Relaxed structures from a DFT study of interstitial O in a stack of amorphous Al2O3 between TiN(001) electrodes

They can include metastable forms and reference structures, such as a clean host or a free molecule. Learned potentials proposed many of the starting structures, and made any amorphous part.

A periodic cell (Al68N65O103Ti65), relaxed in r2SCAN:
301
Lattice="10.79 0 0 0 10.79 0 0.0712 -0.8978 25.9764" pbc="T T T"
N 6.653 0.178 0.05
N 8.274 2.685 0.039
Ti 10.26 3.066 0.029
Ti 9.489 7.296 0.036
N 0.821 7.665 0.04
Ti 8.672 0.576 0.055
Ti 2.058 1.392 0.093
Ti 5.474 6.481 0.059
N 7.46 6.881 0.08
Ti 2.906 8.122 0.1
N 9.098 9.316 0.056
Ti 0.332 9.661 0.104
Ti 4.628 10.566 0.092
Ti 7.081 8.941 0.153
N 3.728 3.955 2.05
Ti 3.311 6.019 2.029
N 8.71 0.631 2.142
Ti 10.776 1.051 2.115
N 2.063 1.465 2.107
Ti 4.139 1.89 2.065
N 6.216 2.295 2.082
Ti 8.287 2.711 2.144
N 10.363 3.123 2.095
Ti 1.65 3.542 2.061
Ti 5.807 4.369 2.111
N 7.874 4.78 2.108
Ti 9.94 5.192 2.102
N 1.234 5.607 2.067
N 5.391 6.443 2.115
N 9.537 7.267 2.138
Ti 0.83 7.668 2.137
N 2.898 8.098 2.125
Ti 4.974 8.518 2.13
N 7.049 8.934 2.145
N 0.411 9.752 2.144
Ti 2.475 10.171 2.096
N 4.557 10.598 2.116
Ti 6.638 0.234 2.157
Ti 7.461 6.845 2.159
Ti 9.133 9.335 2.184
N 10.782 1.073 4.221
Ti 2.068 1.488 4.191
N 4.148 1.904 4.203
Ti 6.223 2.313 4.228
N 8.298 2.73 4.226
Ti 10.373 3.151 4.209
N 1.655 3.563 4.202
Ti 3.727 3.978 4.196
N 5.806 4.389 4.203
Ti 7.881 4.803 4.246
N 9.957 5.218 4.218
Ti 1.249 5.634 4.232
N 3.313 6.046 4.204
Ti 5.379 6.46 4.214
Ti 2.904 8.117 4.224
N 4.976 8.538 4.219
Ti 0.415 9.781 4.245
N 2.484 10.2 4.209
Ti 4.548 10.622 4.215
N 6.638 0.243 4.251
Ti 8.719 0.66 4.255
N 7.468 6.877 4.255
Ti 9.541 7.284 4.269
N 0.823 7.704 4.258
Ti 7.048 8.955 4.269
N 9.123 9.369 4.28
N 4.555 -0.152 6.315
Ti 6.637 0.257 6.347
Ti 10.79 1.105 6.331
N 2.071 1.513 6.312
Ti 4.143 1.934 6.331
N 6.226 2.335 6.314
Ti 8.304 2.751 6.324
Ti 1.665 3.599 6.338
N 3.731 3.993 6.285
Ti 5.789 4.399 6.295
N 7.891 4.827 6.336
Ti 9.991 5.254 6.332
N 5.393 6.481 6.328
N 2.9 8.141 6.331
Ti 4.971 8.556 6.312
N 0.409 9.808 6.33
Ti 2.478 10.227 6.324
N 8.715 0.683 6.365
N 10.381 3.18 6.359
N 1.251 5.661 6.354
Ti 3.32 6.048 6.371
Ti 7.476 6.912 6.37
N 9.546 7.316 6.384
Ti 0.821 7.72 6.378
N 7.049 8.975 6.353
Ti 9.125 9.394 6.375
Ti 6.283 2.404 8.345
Ti 3.804 3.971 8.316
Ti 0.441 9.898 8.344
Ti 4.479 -0.171 8.352
Ti 8.786 0.786 8.412
Ti 2.013 1.499 8.359
N 5.827 4.406 8.404
Ti 7.9 4.786 8.366
N 9.964 5.28 8.435
Ti 1.23 5.677 8.407
Ti 5.417 6.493 8.378
Ti 9.532 7.266 8.429
Ti 2.998 8.213 8.385
N 4.978 8.581 8.428
Ti 6.946 8.997 8.383
N 6.624 0.293 8.517
N 10.79 1.131 8.483
N 4.143 1.933 8.512
N 8.31 2.779 8.489
Ti 10.33 3.213 8.463
N 1.665 3.619 8.511
N 9.119 9.42 8.545
N 2.467 10.258 8.451
N 3.377 6.061 8.568
N 7.459 6.917 8.595
N 0.819 7.754 8.673
O 3.612 3.871 10.447
O 4.65 0.031 10.486
Al 6.582 0.292 10.458
O 8.539 0.481 10.544
O 2.166 1.736 10.524
Al 4.147 1.977 10.526
O 6.071 2.269 10.473
Al 1.668 3.667 10.54
Al 3.635 5.759 10.485
O 5.441 6.401 10.532
Al 7.395 6.805 10.537
Al 1.097 8.179 10.512
O 2.873 8.282 10.48
O 7.105 9.172 10.51
Al 9.038 9.443 10.522
O 0.244 9.787 10.51
O 10.637 3.575 10.559
O 7.877 4.972 10.598
O 1.699 5.587 10.636
O 9.216 7.506 10.635
Al 1.179 0.376 11.226
Al 6.804 3.653 11.353
Al 3.795 9.496 11.396
Al 9.363 4.332 11.479
O 8.324 2.929 11.983
O 10.694 1.252 12.08
O 0.683 7.617 12.132
Al 8.835 1.218 12.159
O 3.555 6.164 12.233
O 2.409 10.321 12.186
O 6.703 0.213 12.261
O 4.308 1.965 12.342
O 7.192 7.214 12.287
Al 1.786 6.129 12.404
Al 5.385 6.516 12.439
O 5.025 8.663 12.407
Al 6.91 9.073 12.436
O 8.913 9.28 12.401
O 1.715 3.715 12.502
O 5.916 4.648 12.52
Al 9.612 7.392 12.501
O 9.823 5.527 12.72
Al 0.633 2.397 13.176
Al 3.147 2.877 13.235
Al 5.514 0.977 13.344
O 2.049 1.599 13.823
O 8.961 0.761 13.914
Al 2.557 -0.239 14.074
O 4.419 -0.221 14.052
O 6.32 2.291 14.091
O 10.151 3.201 14.087
Al 5.799 3.904 14.12
O 1.218 6.183 14.071
O 5.269 6.933 14.186
O 9.816 8.012 14.309
O 2.748 8.639 14.288
Al 4.534 8.653 14.281
O 7.098 9.414 14.251
Al 8.951 9.744 14.257
O 3.99 3.86 14.425
Al 10.775 4.931 14.425
Al 1.026 8.094 14.51
O 0.719 10.018 14.63
Al 9.316 1.956 15.148
O 6.838 4.887 15.168
Al 6.297 6.552 15.543
O 1.244 4.009 15.632
O 9.627 5.514 15.65
Al 3.042 4.269 15.884
O 7.698 7.544 15.944
O 2.68 0.386 15.967
Al 6.891 9.223 16.041
Al 0.923 0.14 16.117
Al 9.503 7.309 16.125
O 5.11 8.614 16.057
O 8.769 10.09 16.093
O 10.719 1.625 16.222
Al 8.244 4.589 16.242
O 3.207 5.978 16.23
O 0.606 7.597 16.191
O 8.206 2.788 16.252
O 5.81 0.973 16.512
Al 4.103 1.155 16.739
O 3.638 2.937 16.949
O 5.489 6.221 17.068
Al 1.77 6.303 17.136
Al 0.678 3.085 17.154
Al 4.186 7.478 17.233
Al 6.838 2.097 17.294
O 7.952 5.327 17.741
O 0.88 10.144 17.722
O 2.528 7.854 17.787
O 7.043 9.486 17.827
O 9.582 8.206 17.866
Al 8.799 9.8 17.859
O 1.841 4.493 17.994
Al 0.712 8.31 18.063
O 6.068 3.429 18.163
Al 6.313 5.188 18.194
O 1.564 2.021 18.321
O 10.12 3.664 18.267
O 0.482 6.478 18.266
O 3.831 0.598 18.392
Al 2.067 0.359 18.608
O 7.921 1.383 18.611
Al 2.91 3.201 18.611
O 4.85 7.814 18.935
Al 0.053 5.107 19.136
Al 8.931 2.732 19.231
Al 6.262 8.765 19.212
O 9.145 10.056 19.58
O 5.493 5.309 19.77
O 0.464 8.456 19.889
Al 9.422 7.919 19.993
Al 7.035 0.573 20.086
O 5.766 1.725 20.143
O 3.748 3.188 20.141
O 9.583 6.024 20.078
O 7.525 7.902 20.067
O 5.732 -0.661 20.164
Al 4.334 0.598 20.193
Al 5.779 3.495 20.158
O 7.809 3.703 20.201
O 2.439 0.161 20.259
Al 4.588 6.728 20.321
O 10.041 1.927 20.387
O 0.99 4.396 20.513
O 2.834 6.727 20.553
Al 9.651 0.247 20.955
Al 1.729 8.089 21.034
Al 8.64 4.981 21.107
Al 0.241 3.018 21.413
Al 1.88 5.536 21.533
O 7.967 0.372 21.587
O 5.347 7.476 21.72
Al 7.327 7.634 21.85
O 9.178 8.086 21.872
Al 2.026 0.345 21.966
O 3.943 1.026 21.994
Al 3.767 3.027 22.028
O 5.558 3.615 21.999
O 0.17 0.031 22.054
O 1.714 2.307 22.092
O 9.79 4.064 22.116
O 7.466 5.837 22.065
O 0.919 6.889 22.123
O 2.414 9.278 22.1
O 3.164 4.778 22.426
Al 6.584 4.614 23.066
Al 10.382 7.582 23.081
Al 7.395 -0.215 23.22
O 6.78 8.818 23.179
Al 5.007 8.231 23.298
Al 4.408 0.852 23.785
O 3.367 7.385 23.83
Al 10.709 0.08 23.884
O 1.971 0.303 23.88
O 6.198 0.932 23.855
O 3.558 2.605 23.863
O 0.969 4.337 23.922
Al 9.852 4.456 23.882
Al 3.691 5.598 23.893
Al 2.432 9.16 23.9
O 4.284 9.758 23.9
O 8.939 -0.275 24.024
O 10.668 1.954 24.004
Al 1.606 2.609 23.958
O 7.991 4.019 23.987
O 5.446 5.615 23.956
O 9.707 6.265 24.002
O 0.494 8.897 23.975
N 3.367 5.138 25.717
N 10.841 0.091 25.948
N 4.221 0.934 25.85
Ti 6.358 1.364 25.945
N 1.731 2.583 25.921
N 5.873 3.451 25.941
Ti 7.875 3.849 25.947
N 9.975 4.267 25.898
Ti 1.255 4.765 25.942
N 2.53 9.227 25.898
Ti 3.883 3.029 25.958
N 5.101 7.645 25.957

A periodic cell (Al68N65O103Ti65), relaxed in r2SCAN:
301
Lattice="10.79 0 0 0 10.79 0 0.0712 -0.8978 25.9764" pbc="T T T"
N 6.659 0.179 0.044
N 8.28 2.686 0.033
Ti 10.264 3.069 0.025
Ti 9.496 7.303 0.04
N 0.827 7.666 0.033
Ti 8.678 0.579 0.057
Ti 2.066 1.387 0.088
Ti 5.484 6.481 0.063
N 7.467 6.884 0.081
Ti 2.903 8.123 0.098
Ti 7.09 8.943 0.145
N 9.105 9.319 0.054
Ti 0.341 9.66 0.103
Ti 4.631 10.566 0.088
N 3.731 3.952 2.045
Ti 3.314 6.016 2.023
N 8.714 0.63 2.137
Ti 10.78 1.051 2.109
N 2.066 1.462 2.101
Ti 4.141 1.886 2.061
N 6.219 2.293 2.075
Ti 8.292 2.709 2.138
N 10.366 3.122 2.088
Ti 1.652 3.54 2.055
Ti 5.811 4.367 2.106
N 7.878 4.779 2.105
Ti 9.945 5.19 2.096
N 1.238 5.605 2.062
N 5.395 6.442 2.111
N 9.541 7.266 2.136
Ti 0.833 7.666 2.133
N 2.901 8.096 2.119
Ti 4.979 8.518 2.121
N 7.052 8.934 2.137
N 0.414 9.751 2.14
Ti 2.479 10.169 2.091
N 4.56 10.596 2.11
Ti 6.64 0.231 2.151
Ti 7.466 6.847 2.156
Ti 9.135 9.335 2.179
N 6.638 0.238 4.242
Ti 8.72 0.657 4.245
N 10.783 1.068 4.212
Ti 2.067 1.484 4.182
N 4.149 1.899 4.194
Ti 6.224 2.309 4.218
N 8.298 2.726 4.218
Ti 10.373 3.148 4.201
N 1.656 3.559 4.193
Ti 3.728 3.973 4.188
N 5.806 4.385 4.195
Ti 7.882 4.799 4.239
N 9.958 5.214 4.212
Ti 1.25 5.63 4.222
N 3.315 6.042 4.195
Ti 5.38 6.456 4.204
N 7.469 6.873 4.248
Ti 2.905 8.112 4.215
N 4.977 8.534 4.207
Ti 0.416 9.775 4.237
N 2.484 10.196 4.2
Ti 4.549 10.617 4.204
Ti 9.543 7.279 4.262
N 0.824 7.699 4.25
Ti 7.049 8.95 4.26
N 9.123 9.364 4.273
N 4.553 -0.159 6.303
Ti 6.635 0.251 6.335
Ti 10.786 1.099 6.32
N 2.068 1.505 6.301
Ti 4.142 1.926 6.318
N 6.225 2.327 6.303
Ti 8.301 2.744 6.313
N 10.378 3.173 6.348
Ti 1.663 3.591 6.326
N 3.73 3.985 6.273
Ti 5.787 4.391 6.283
N 7.89 4.82 6.327
Ti 9.99 5.247 6.326
N 1.249 5.653 6.346
N 5.392 6.473 6.318
N 2.899 8.133 6.316
Ti 4.97 8.548 6.297
N 7.047 8.968 6.343
N 0.406 9.801 6.318
Ti 2.474 10.22 6.311
N 8.711 0.676 6.354
Ti 3.318 6.04 6.358
Ti 7.474 6.904 6.361
N 9.544 7.309 6.378
Ti 0.819 7.711 6.37
Ti 9.122 9.387 6.365
Ti 4.475 -0.178 8.338
Ti 2.01 1.488 8.346
Ti 6.278 2.393 8.334
Ti 3.803 3.957 8.303
Ti 0.433 9.892 8.329
Ti 8.777 0.781 8.404
Ti 10.326 3.2 8.45
N 5.822 4.395 8.387
Ti 7.894 4.774 8.356
N 9.96 5.27 8.431
Ti 1.231 5.662 8.402
Ti 5.411 6.482 8.369
Ti 9.524 7.256 8.422
Ti 3.003 8.203 8.365
N 4.975 8.571 8.409
Ti 6.934 8.989 8.375
N 2.462 10.248 8.434
N 6.613 0.286 8.497
N 10.784 1.121 8.47
N 4.137 1.92 8.497
N 8.305 2.77 8.476
N 1.662 3.603 8.493
N 3.375 6.048 8.549
N 9.111 9.41 8.529
N 7.452 6.904 8.588
N 0.819 7.743 8.643
Al 6.567 0.281 10.448
O 3.619 3.843 10.428
O 2.893 8.284 10.449
O 4.641 0.027 10.476
O 8.512 0.485 10.506
O 2.153 1.723 10.511
Al 4.141 1.963 10.516
O 6.062 2.254 10.462
O 10.632 3.547 10.542
Al 1.666 3.647 10.518
Al 3.629 5.73 10.472
O 5.423 6.379 10.511
Al 7.38 6.777 10.533
Al 1.124 8.182 10.463
O 7.065 9.179 10.48
Al 9.002 9.439 10.498
O 0.24 9.772 10.489
O 7.858 4.939 10.589
O 1.713 5.539 10.604
O 9.183 7.503 10.621
Al 1.16 0.363 11.212
Al 6.795 3.621 11.366
Al 9.345 4.29 11.448
Al 3.792 9.491 11.389
O 8.318 2.888 11.988
O 0.705 7.533 12.015
O 10.665 1.225 12.065
Al 8.79 1.14 12.167
O 3.543 6.144 12.219
O 2.4 10.317 12.169
O 6.698 0.217 12.265
O 4.294 1.954 12.337
O 7.145 7.204 12.262
O 8.837 9.348 12.341
Al 1.775 6.096 12.396
Al 5.369 6.514 12.425
Al 9.683 7.399 12.445
O 5.01 8.665 12.411
Al 6.909 9.06 12.435
O 1.705 3.707 12.477
O 5.895 4.633 12.51
O 9.795 5.503 12.681
Al 0.612 2.388 13.133
Al 3.122 2.863 13.217
Al 5.494 0.966 13.349
O 2.025 1.601 13.807
O 8.959 0.716 13.929
Al 2.539 -0.239 14.052
O 4.402 -0.232 14.066
O 6.298 2.293 14.076
O 10.182 3.192 14.106
Al 5.738 3.894 14.104
O 1.173 6.154 14.067
O 9.941 8.095 14.101
O 5.233 6.91 14.173
Al 10.633 4.996 14.344
O 2.714 8.644 14.276
Al 4.5 8.632 14.289
O 7.112 9.341 14.271
Al 8.973 9.671 14.267
O 3.941 3.838 14.43
Al 0.953 8.143 14.559
O 0.754 10.097 14.639
Al 9.324 1.918 15.132
O 6.704 4.875 15.204
O 9.483 5.433 15.581
Al 6.21 6.588 15.58
O 1.24 4.078 15.826
Al 3.041 4.312 15.888
O 2.684 0.503 16.015
Al 0.952 0.173 16.128
Al 8.131 4.494 16.145
O 7.681 7.482 16.062
O 5.106 8.512 16.073
Al 6.936 9.156 16.064
O 8.746 10.075 16.129
O 10.693 1.613 16.249
O 8.195 2.734 16.235
O 3.147 6.022 16.233
O 0.696 7.772 16.247
O 5.76 1.055 16.533
Al 4.077 1.286 16.802
Al 9.211 6.762 16.911
Al 1.606 6.275 17.046
O 3.64 3.088 17.061
O 5.442 6.168 17.12
Al 0.583 3.045 17.16
Al 6.864 2.073 17.323
Al 4.092 7.383 17.285
O 8.026 5.458 17.634
O 0.902 -0.577 17.757
O 10.765 6.173 17.769
O 7.011 9.507 17.855
Al 8.769 9.827 17.898
O 2.42 7.672 17.966
O 9.518 8.208 18.036
Al 0.724 8.398 17.995
O 6.233 3.487 18.147
Al 6.376 5.234 18.226
O 10.102 3.61 18.319
O 1.839 4.753 18.264
O 3.825 0.658 18.425
O 1.573 2.139 18.352
Al 2.065 0.465 18.632
O 7.939 1.349 18.644
Al 2.865 3.377 18.699
O 4.811 7.806 18.96
Al 0.137 5.08 19.116
Al 6.217 8.775 19.231
Al 8.938 2.702 19.296
O 9.197 10.055 19.619
O 5.555 5.33 19.795
O 0.51 8.31 19.82
Al 9.438 7.962 20.004
Al 7.012 0.572 20.115
O 5.777 1.758 20.122
O 9.651 6.041 20.066
O 7.508 7.916 20.071
O 5.701 -0.642 20.18
Al 4.322 0.637 20.204
O 3.779 3.237 20.177
Al 5.819 3.526 20.194
O 7.834 3.745 20.203
O 2.419 0.207 20.273
Al 4.592 6.717 20.359
O 10.029 1.915 20.46
O 0.97 4.382 20.595
O 2.852 6.672 20.631
Al 9.637 0.24 21.009
Al 1.755 8.05 21.026
Al 8.69 5.016 21.109
Al 0.227 3.008 21.488
O 7.942 0.353 21.607
Al 1.863 5.508 21.625
O 5.361 7.482 21.744
Al 7.328 7.646 21.857
O 9.188 8.109 21.868
Al 2.021 0.344 21.978
O 3.964 1.04 21.997
O 5.592 3.625 22.023
O 0.174 0.008 22.075
O 1.723 2.292 22.113
Al 3.798 3.033 22.055
O 9.767 4.068 22.145
O 7.497 5.855 22.062
O 0.915 6.897 22.147
O 2.409 9.272 22.08
O 3.188 4.76 22.47
Al 6.61 4.644 23.075
Al 10.383 7.6 23.09
O 6.802 8.796 23.219
Al 7.388 -0.231 23.251
Al 5.033 8.188 23.359
Al 4.405 0.838 23.792
O 3.358 7.377 23.838
Al 10.718 0.073 23.9
O 2 0.289 23.88
O 6.195 0.927 23.862
O 3.573 2.596 23.876
O 0.971 4.347 23.895
Al 9.849 4.477 23.897
Al 3.711 5.6 23.913
Al 2.444 9.151 23.886
O 4.296 9.74 23.897
O 8.946 -0.275 24.024
O 10.682 1.95 23.991
Al 1.619 2.616 23.964
O 7.995 4.035 24.002
O 5.468 5.66 23.951
O 9.702 6.283 24.005
O 0.503 8.904 23.982
N 3.378 5.136 25.722
N 10.847 0.093 25.943
N 4.226 0.929 25.852
Ti 6.363 1.367 25.943
N 1.735 2.586 25.915
N 5.878 3.454 25.934
N 9.985 4.271 25.893
Ti 1.263 4.769 25.945
N 5.109 7.648 25.936
N 2.536 9.226 25.895
Ti 3.892 3.025 25.957
Ti 7.879 3.848 25.953

A periodic cell (Al68N65O103Ti65), relaxed in r2SCAN:
301
Lattice="10.79 0 0 0 10.79 0 0.0712 -0.8978 25.9764" pbc="T T T"
N 6.658 0.179 0.043
N 8.278 2.686 0.032
Ti 10.263 3.067 0.023
Ti 9.494 7.301 0.038
N 0.826 7.665 0.033
Ti 8.677 0.579 0.055
Ti 2.064 1.386 0.087
Ti 5.481 6.482 0.063
N 7.465 6.884 0.082
Ti 2.904 8.123 0.098
Ti 7.089 8.942 0.148
N 9.103 9.318 0.055
Ti 0.338 9.66 0.101
Ti 4.629 10.566 0.088
N 3.731 3.952 2.045
Ti 3.314 6.016 2.023
N 8.714 0.63 2.139
Ti 10.78 1.051 2.11
N 2.067 1.463 2.101
Ti 4.142 1.887 2.061
N 6.22 2.294 2.077
Ti 8.292 2.71 2.138
N 10.366 3.122 2.088
Ti 1.653 3.541 2.055
Ti 5.811 4.368 2.106
N 7.878 4.779 2.105
Ti 9.945 5.19 2.096
N 1.238 5.605 2.062
N 5.395 6.442 2.112
N 9.541 7.266 2.137
Ti 0.834 7.665 2.133
N 2.902 8.096 2.12
Ti 4.978 8.518 2.124
N 7.053 8.934 2.14
N 0.415 9.751 2.141
Ti 2.479 10.169 2.091
N 4.561 10.597 2.111
Ti 6.642 0.233 2.152
Ti 7.466 6.846 2.158
Ti 9.137 9.336 2.181
N 6.641 0.24 4.246
Ti 8.722 0.658 4.25
N 10.785 1.07 4.215
Ti 2.07 1.486 4.185
N 4.152 1.9 4.198
Ti 6.227 2.31 4.223
N 8.301 2.728 4.222
Ti 10.376 3.149 4.204
N 1.659 3.56 4.195
Ti 3.731 3.974 4.191
N 5.809 4.386 4.199
Ti 7.885 4.801 4.242
N 9.961 5.216 4.215
Ti 1.252 5.632 4.226
N 3.317 6.043 4.199
Ti 5.382 6.457 4.209
Ti 2.907 8.113 4.219
N 4.98 8.535 4.211
Ti 0.419 9.777 4.241
N 2.487 10.197 4.203
Ti 4.552 10.619 4.208
N 7.472 6.875 4.252
Ti 9.545 7.281 4.266
N 0.827 7.701 4.254
Ti 7.052 8.952 4.264
N 9.126 9.366 4.277
N 4.558 -0.157 6.309
Ti 6.64 0.253 6.342
Ti 10.79 1.101 6.324
N 2.074 1.507 6.305
Ti 4.147 1.928 6.324
N 6.23 2.329 6.311
Ti 8.305 2.748 6.32
Ti 1.668 3.594 6.331
N 3.735 3.987 6.279
Ti 5.793 4.393 6.291
N 7.895 4.823 6.334
Ti 9.995 5.25 6.33
N 5.397 6.476 6.324
N 2.904 8.136 6.323
Ti 4.976 8.551 6.302
N 7.052 8.971 6.349
N 0.411 9.804 6.324
Ti 2.48 10.222 6.316
N 8.716 0.679 6.361
N 10.383 3.176 6.352
N 1.254 5.656 6.35
Ti 3.324 6.042 6.365
Ti 7.48 6.907 6.366
N 9.55 7.312 6.383
Ti 0.824 7.715 6.376
Ti 9.127 9.39 6.372
Ti 4.483 -0.178 8.345
Ti 6.286 2.392 8.344
Ti 3.811 3.96 8.31
Ti 0.439 9.897 8.337
Ti 8.781 0.782 8.412
Ti 2.016 1.49 8.351
N 5.829 4.399 8.4
Ti 7.899 4.783 8.366
N 9.967 5.276 8.434
Ti 1.238 5.668 8.407
Ti 5.42 6.488 8.373
Ti 9.531 7.262 8.429
Ti 3.009 8.208 8.375
N 4.983 8.574 8.415
Ti 6.946 8.993 8.383
N 2.469 10.252 8.438
N 6.622 0.285 8.514
N 10.789 1.126 8.474
N 4.145 1.922 8.504
N 8.31 2.775 8.485
Ti 10.331 3.204 8.455
N 1.67 3.607 8.497
N 9.12 9.416 8.544
N 3.385 6.052 8.56
N 7.46 6.912 8.594
N 0.828 7.749 8.658
O 3.629 3.846 10.441
O 4.647 0.021 10.482
Al 6.571 0.264 10.473
O 8.509 0.486 10.537
O 2.164 1.725 10.516
Al 4.153 1.959 10.519
O 6.07 2.249 10.475
Al 1.67 3.646 10.52
O 10.636 3.555 10.536
Al 3.641 5.734 10.48
O 5.436 6.403 10.531
Al 7.38 6.823 10.549
Al 1.135 8.196 10.479
O 2.905 8.3 10.467
O 7.089 9.158 10.504
Al 9.019 9.445 10.52
O 0.253 9.785 10.502
O 7.864 4.964 10.596
O 1.723 5.54 10.608
O 9.19 7.507 10.635
Al 1.18 0.368 11.236
Al 6.805 3.633 11.352
Al 9.353 4.303 11.446
Al 3.795 9.504 11.422
O 8.325 2.904 11.983
O 0.708 7.537 12.027
O 10.686 1.248 12.071
Al 8.828 1.175 12.176
O 3.549 6.153 12.228
O 2.41 10.332 12.203
O 6.667 0.172 12.296
O 4.298 1.935 12.34
O 7.161 7.224 12.305
Al 1.776 6.087 12.389
Al 5.378 6.523 12.436
O 8.882 9.355 12.37
O 1.703 3.713 12.479
O 5.903 4.634 12.508
Al 9.677 7.379 12.454
O 5.017 8.682 12.466
Al 6.965 9.085 12.512
O 9.811 5.499 12.684
Al 0.614 2.399 13.166
Al 3.122 2.855 13.195
Al 5.472 0.937 13.373
O 2.031 1.622 13.834
O 8.977 0.75 13.933
Al 2.465 -0.226 14.143
O 4.365 -0.229 14.135
O 6.304 2.259 14.071
O 10.167 3.207 14.109
Al 5.74 3.85 14.077
O 1.182 6.155 14.062
O 9.92 8.018 14.124
O 5.235 6.915 14.194
O 2.663 8.636 14.279
Al 4.42 8.617 14.287
Al 9.175 9.711 14.293
O 3.946 3.835 14.4
Al 10.65 4.988 14.37
O 7.26 9.43 14.39
Al 0.936 8.082 14.523
O 0.643 10.064 14.529
Al 9.337 1.927 15.163
O 6.718 4.808 15.188
O 9.465 5.422 15.588
Al 6.22 6.475 15.555
O 1.206 4.165 15.799
Al 3.03 4.288 15.847
O 2.497 0.372 16.032
Al 6.754 9.037 16.038
Al 0.589 0.005 16.149
O 7.629 7.45 16.059
O 5.004 8.531 16.082
O 9.415 -0.557 16.192
O 10.738 1.694 16.235
Al 8.139 4.446 16.155
O 3.158 5.99 16.211
O 0.718 7.753 16.229
O 8.159 2.694 16.252
O 5.679 1.043 16.513
Al 3.964 1.183 16.72
Al 9.187 6.732 16.914
O 3.553 3.011 16.991
Al 1.588 6.212 16.985
O 5.435 6.144 17.096
Al 0.625 3.076 17.175
Al 6.786 2.052 17.318
Al 4.065 7.34 17.271
O 8.005 5.432 17.627
O 7.128 9.541 17.709
O 10.771 6.174 17.768
O 0.839 10.13 17.816
Al 8.908 9.837 17.854
O 2.413 7.579 17.973
O 9.497 8.163 18.03
Al 0.723 8.309 18.001
O 6.167 3.48 18.137
O 1.794 4.661 18.209
Al 6.357 5.219 18.223
O 10.082 3.615 18.304
O 3.788 0.631 18.381
O 1.538 2.104 18.388
Al 2.026 0.417 18.583
O 7.896 1.36 18.642
Al 2.855 3.307 18.673
O 4.854 7.827 18.902
Al 0.116 5.069 19.109
Al 6.279 8.803 19.119
Al 8.918 2.703 19.272
O 9.216 10.048 19.599
O 5.544 5.345 19.787
O 0.499 8.256 19.822
O 9.626 6.024 20.049
O 7.508 7.93 20.031
Al 9.431 7.947 19.991
O 5.723 -0.634 20.067
Al 6.998 0.606 20.112
O 5.737 1.761 20.123
O 2.413 0.18 20.241
Al 4.298 0.615 20.158
O 3.764 3.252 20.159
Al 5.78 3.531 20.186
O 7.808 3.744 20.183
Al 4.606 6.76 20.325
O 10.007 1.922 20.446
O 0.966 4.395 20.581
O 2.869 6.688 20.621
Al 9.634 0.241 20.989
Al 1.751 8.047 21.025
Al 8.67 5.005 21.098
Al 0.222 3.012 21.464
O 7.934 0.346 21.591
Al 1.877 5.513 21.6
O 5.361 7.506 21.722
Al 7.316 7.655 21.828
O 9.178 8.096 21.851
Al 2.02 0.338 21.952
O 3.95 1.022 21.972
Al 3.781 3.026 22.042
O 5.575 3.629 22.016
O 7.48 5.859 22.043
O 0.169 0.009 22.058
O 1.716 2.294 22.095
O 9.759 4.065 22.133
O 0.922 6.888 22.145
O 2.404 9.27 22.074
O 3.176 4.755 22.468
Al 6.599 4.648 23.065
Al 10.378 7.593 23.078
Al 7.387 -0.231 23.244
O 6.799 8.8 23.204
Al 5.03 8.193 23.343
Al 4.4 0.835 23.776
O 3.36 7.379 23.831
Al 10.717 0.07 23.888
O 1.991 0.287 23.869
O 6.191 0.926 23.851
O 3.566 2.584 23.862
O 0.962 4.337 23.899
Al 9.844 4.475 23.889
Al 3.706 5.601 23.907
O 5.464 5.668 23.944
Al 2.439 9.152 23.881
O 4.292 9.74 23.89
O 8.944 -0.276 24.018
O 10.677 1.944 23.989
Al 1.612 2.608 23.955
O 7.987 4.041 23.994
O 9.699 6.281 24
O 0.496 8.9 23.974
N 3.376 5.135 25.717
N 4.225 0.929 25.849
N 10.846 0.091 25.942
Ti 6.36 1.365 25.942
N 1.735 2.584 25.912
N 5.875 3.454 25.933
Ti 7.877 3.849 25.95
N 9.98 4.27 25.892
Ti 1.259 4.766 25.939
N 5.107 7.647 25.944
N 2.534 9.225 25.891
Ti 3.889 3.022 25.954
